Relaxed surfaces of MnB (Pnma)

Miller indices refer to the conventional cell with roughly a = 5.5 Å, b = 3.0 Å, c = 4.1 Å. A slab's termination, or an adsorbate's site, needn't be the most stable one. Unless it was free, the lattice is the bulk crystal's, which may come from another functional.

A (210) slab (24 B and 24 Mn atoms, net moment 55.4 μB), relaxed in r2SCAN:
48
Lattice="4.1067 0 0 0 8.0645 0 0 0 25.0639" pbc="T T F"
B 3.619 1.442 7.176
Mn 3.621 3.565 7.238
B 2.541 5.474 7.176
Mn 2.539 7.598 7.238
Mn 1.552 1.941 7.719
Mn 0.501 5.973 7.719
B 0.456 0.09 7.755
B 1.597 4.123 7.755
B 2.528 3.315 9.131
B 3.632 7.348 9.131
Mn 3.606 1.436 9.32
Mn 2.554 5.468 9.32
Mn 0.51 3.844 9.719
Mn 1.543 7.876 9.719
B 1.579 1.977 9.878
B 0.474 6.009 9.878
B 2.531 1.143 11.161
B 3.629 5.175 11.161
Mn 2.559 3.312 11.327
Mn 3.601 7.344 11.327
Mn 0.503 1.671 11.728
Mn 1.55 5.703 11.728
B 0.478 3.838 11.892
B 1.575 7.871 11.892
B 3.629 3.004 13.172
B 2.531 7.036 13.172
Mn 2.556 1.139 13.336
Mn 3.604 5.171 13.336
Mn 1.547 3.53 13.737
Mn 0.506 7.562 13.737
B 0.478 1.667 13.903
B 1.575 5.699 13.903
B 3.632 0.833 15.186
B 2.528 4.865 15.186
Mn 3.597 2.998 15.345
Mn 2.563 7.03 15.345
Mn 1.553 1.374 15.744
Mn 0.501 5.406 15.744
B 1.579 3.527 15.933
B 0.474 7.559 15.933
Mn 3.606 0.869 17.345
B 2.509 2.719 17.309
Mn 2.554 4.901 17.345
B 3.651 6.752 17.309
Mn 0.486 3.276 17.826
Mn 1.568 7.309 17.826
B 1.566 1.368 17.888
B 0.488 5.4 17.888

A (211) slab (24 B and 24 Mn atoms, net moment 55.7 μB), relaxed in r2SCAN:
48
Lattice="5.0607 0 0 -1.6043 7.2863 0 0 0 24.3114" pbc="T T F"
Mn 5.035 0.105 7.151
B 0.803 2.126 7.318
Mn 2.517 3.389 7.527
B 0.041 6.048 7.57
Mn 2.41 0.739 7.711
B 3.544 5.339 7.778
B 4.222 1.986 7.89
Mn 0.021 3.967 8.16
Mn 1.719 5.844 8.853
B 4.123 0.565 9.057
B 3.356 4.475 9.32
Mn 0.793 1.792 9.429
Mn -0.822 6.46 9.52
B 1.705 3.781 9.551
B 2.515 0.399 9.815
Mn 3.349 2.41 9.936
Mn -0.02 4.262 10.766
B 0.831 6.249 10.885
B 1.621 2.9 11.129
Mn 4.156 0.208 11.212
Mn 2.5 4.877 11.282
B -0.021 2.191 11.375
B -0.819 6.112 11.622
Mn 1.628 0.821 11.759
Mn 3.309 2.685 12.552
B -0.909 4.681 12.689
B -0.103 1.316 12.937
Mn 0.832 5.916 13.03
Mn 0.781 3.299 13.1
B 3.316 0.607 13.183
B 2.501 4.544 13.427
Mn 3.352 6.531 13.546
Mn 1.588 1.096 14.375
B 2.422 3.108 14.496
Mn -0.907 4.334 14.791
B 1.627 7.012 14.76
Mn 4.143 1.715 14.882
B -0.024 6.318 14.991
B 0.814 2.942 15.254
Mn 1.613 4.949 15.458
Mn 3.311 6.826 16.151
B 0.715 1.521 16.421
B -0.211 5.454 16.534
Mn 2.526 2.768 16.601
B 3.291 4.745 16.741
Mn 2.42 0.118 16.785
B 4.134 1.381 16.993
Mn -0.098 3.401 17.161

A (110) slab (16 B and 16 Mn atoms, net moment 36.1 μB), relaxed in r2SCAN:
32
Lattice="4.1067 0 0 0 6.2289 0 0 0 24.2998" pbc="T T F"
Mn 2.511 0.494 7.17
B 0.438 1.094 7.56
B 2.553 4.663 7.725
Mn 0.498 5.325 8.107
Mn 3.632 2.881 8.354
B 1.605 3.586 8.703
B 3.602 0.832 9.018
Mn 1.529 1.524 9.344
Mn 2.555 5.342 9.764
B 0.478 6.027 10.135
B 2.519 3.224 10.255
Mn 0.503 3.921 10.64
Mn 3.598 1.528 11.044
B 1.578 2.203 11.403
B 3.625 5.649 11.598
Mn 1.546 0.102 11.971
Mn 2.561 3.931 12.329
B 0.481 4.613 12.701
B 2.529 1.83 12.896
Mn 0.508 2.505 13.255
Mn 3.604 0.112 13.66
B 1.588 0.809 14.045
B 3.629 4.235 14.165
Mn 1.551 4.92 14.536
Mn 2.578 2.51 14.956
B 0.504 3.201 15.282
B 2.502 0.447 15.597
Mn 0.475 1.152 15.946
Mn 3.609 4.937 16.193
B 1.553 5.599 16.575
B 3.669 2.94 16.74
Mn 1.595 3.539 17.129

A (102) slab (24 B and 24 Mn atoms, net moment 56.5 μB), relaxed in r2SCAN:
48
Lattice="2.9573 0 0 0 11.708 0 0 0 24.7936" pbc="T T F"
B 0.739 0.657 7.263
B 0.739 3.617 7.289
Mn 0.739 8.786 7.327
Mn 0.739 5.795 7.408
Mn 2.218 2.067 7.643
Mn 2.218 11.042 7.723
B 2.218 4.252 7.775
B 2.218 7.282 8.042
B 0.739 7.289 9.035
B 0.739 10.255 9.121
Mn 0.739 0.703 9.418
Mn 0.739 3.635 9.39
Mn 2.218 5.771 9.626
Mn 2.218 8.749 9.639
B 2.218 10.922 9.904
B 2.218 2.169 9.975
B 0.739 2.154 11.012
B 0.739 5.109 11.046
Mn 0.739 7.291 11.26
Mn 0.739 10.221 11.303
Mn 2.218 0.666 11.59
Mn 2.218 3.613 11.587
B 2.218 5.803 11.805
B 2.218 8.74 11.882
B 0.739 8.729 12.912
B 0.739 11.667 12.988
Mn 0.739 2.149 13.206
Mn 0.739 5.096 13.204
Mn 2.218 7.249 13.491
Mn 2.218 10.179 13.533
B 2.218 0.653 13.748
B 2.218 3.608 13.781
B 0.739 3.593 14.818
B 0.739 6.547 14.89
Mn 0.739 8.72 15.154
Mn 0.739 11.698 15.167
Mn 2.218 2.126 15.404
Mn 2.218 5.058 15.376
B 2.218 7.215 15.672
B 2.218 10.181 15.758
B 0.739 10.187 16.751
B 0.739 1.509 17.018
Mn 0.739 6.428 17.071
Mn 0.739 3.695 17.15
Mn 2.218 11.674 17.386
B 2.218 2.145 17.504
B 2.218 5.104 17.53
Mn 2.218 8.683 17.467
